Relaxed structures: In0.125Ga0.875As0.1875Sb0.8125/In0.25Al0.625Ga0.125Sb on GaSb(001)

Each layer is strained to the substrate's lattice, and an alloy is one quasirandom cell.

Bulk In0.25Al0.625Ga0.125Sb, strained in its (001) plane (10 Al, 2 Ga, 4 In and 16 Sb atoms), relaxed in r2SCAN+rVV10:
32
Lattice="8.6394 0 0 0 8.6394 0 0 0 12.7588" pbc="T T T"
Al 4.376 0.016 0.78
In 8.589 0.02 0.783
Al 4.361 4.305 0.775
Ga 8.585 4.307 0.779
Sb 2.145 4.318 2.229
Sb 2.247 0.002 2.315
Sb 6.481 4.312 2.413
Sb 6.399 8.638 2.502
In 2.168 2.184 4.009
Al 6.473 2.175 4.008
In 2.163 6.456 4.004
Ga 6.465 6.456 4.007
Sb 8.549 2.16 5.64
Sb 8.549 6.478 5.644
Sb 4.413 2.17 5.653
Sb 4.402 6.468 5.66
Al 4.364 0.008 7.197
Al 8.599 0.007 7.196
Al 4.36 4.311 7.193
Al 8.596 4.312 7.194
Sb 2.161 0.08 8.698
Sb 2.168 4.242 8.676
Sb 6.468 4.32 8.792
Sb 6.484 8.639 8.816
Al 2.177 2.177 10.345
Al 6.465 6.464 10.349
Al 6.468 2.174 10.351
In 2.18 6.468 10.351
Sb 4.335 2.159 11.941
Sb 8.631 2.25 11.875
Sb 8.548 6.394 11.949
Sb 4.418 6.482 12.018

A superlattice of the two layers (13 Al, 5 As, 24 Ga, 11 In and 43 Sb atoms), relaxed in r2SCAN:
96
Lattice="8.6394 0 0 0 8.6394 0 0 0 37.2801" pbc="T T T"
In 8.596 0.003 0.693
Ga 8.583 4.308 0.724
Ga 4.388 0.008 0.811
Ga 4.376 4.311 0.86
Sb 2.11 4.247 2.233
Sb 2.213 0.085 2.29
Sb 6.536 4.328 2.396
Sb 6.456 8.629 2.452
Ga 2.058 2.179 3.873
Ga 6.583 2.171 3.927
In 2.076 6.471 3.901
Ga 6.567 6.466 3.968
As 0.011 2.16 5.332
Sb 4.309 2.175 5.325
As 8.563 6.483 5.421
Sb 4.393 6.474 5.467
Ga 8.628 0.016 6.725
Ga 8.628 4.308 6.721
Ga 4.327 0.055 6.898
Ga 4.326 4.273 6.892
Sb 2.111 0.024 8.33
Sb 6.527 0.039 8.348
Sb 2.127 4.305 8.31
Sb 6.511 4.289 8.327
Ga 2.162 6.472 9.809
Ga 6.483 6.472 9.811
Ga 2.065 2.179 9.886
Ga 6.582 2.178 9.896
Sb 4.332 2.147 11.344
As 8.637 2.247 11.268
Sb 0.006 6.395 11.297
Sb 4.319 6.492 11.369
In 8.636 0.109 12.788
Ga 8.635 4.205 12.77
Ga 4.338 0.02 12.931
Ga 4.333 4.299 12.87
Sb 2.131 4.213 14.32
Sb 6.516 4.292 14.36
Sb 6.458 0.01 14.502
Sb 2.199 0.103 14.462
Ga 6.567 6.425 15.934
Ga 2.09 2.208 16.025
Ga 6.549 2.2 15.972
In 2.066 6.431 15.992
As 8.608 2.263 17.371
As 8.511 6.374 17.441
Sb 4.351 2.189 17.479
Sb 4.436 6.451 17.499
In 8.568 0.014 18.829
Ga 8.564 4.308 18.834
Al 4.389 0.001 18.988
Al 4.37 4.318 19.042
Sb 2.09 4.323 20.36
Sb 2.202 8.63 20.423
Sb 6.53 4.312 20.577
Sb 6.441 8.632 20.646
In 2.139 2.175 22.118
Al 6.497 2.169 22.146
In 2.136 6.458 22.131
Ga 6.504 6.455 22.153
Sb 4.403 2.168 23.748
Sb 8.552 2.157 23.786
Sb 4.401 6.467 23.76
Sb 8.557 6.477 23.804
Al 4.358 0.008 25.296
Al 8.601 0.009 25.329
Al 4.355 4.308 25.296
Al 8.598 4.306 25.33
Sb 2.164 0.081 26.807
Sb 2.173 4.239 26.795
Sb 6.475 0.001 26.917
Sb 6.459 4.316 26.904
Al 6.466 6.47 28.448
Al 2.171 2.169 28.452
Al 6.466 2.167 28.455
In 2.171 6.473 28.457
Sb 4.332 2.143 30.028
Sb 8.626 2.242 29.986
Sb 8.542 6.403 30.061
Sb 4.417 6.498 30.1
Al 4.37 0.014 31.639
Al 4.353 4.307 31.572
Ga 8.578 4.307 31.64
In 8.585 0.022 31.675
Sb 2.171 4.315 33.047
Sb 2.259 0.003 33.195
Sb 6.434 4.309 33.228
Sb 6.375 8.634 33.377
Al 6.428 2.199 34.846
In 2.216 6.425 34.849
In 2.226 2.212 34.862
Ga 6.422 6.425 34.85
Sb 8.547 2.258 36.38
Sb 8.548 6.377 36.386
Sb 4.431 2.185 36.575
Sb 4.41 6.453 36.579
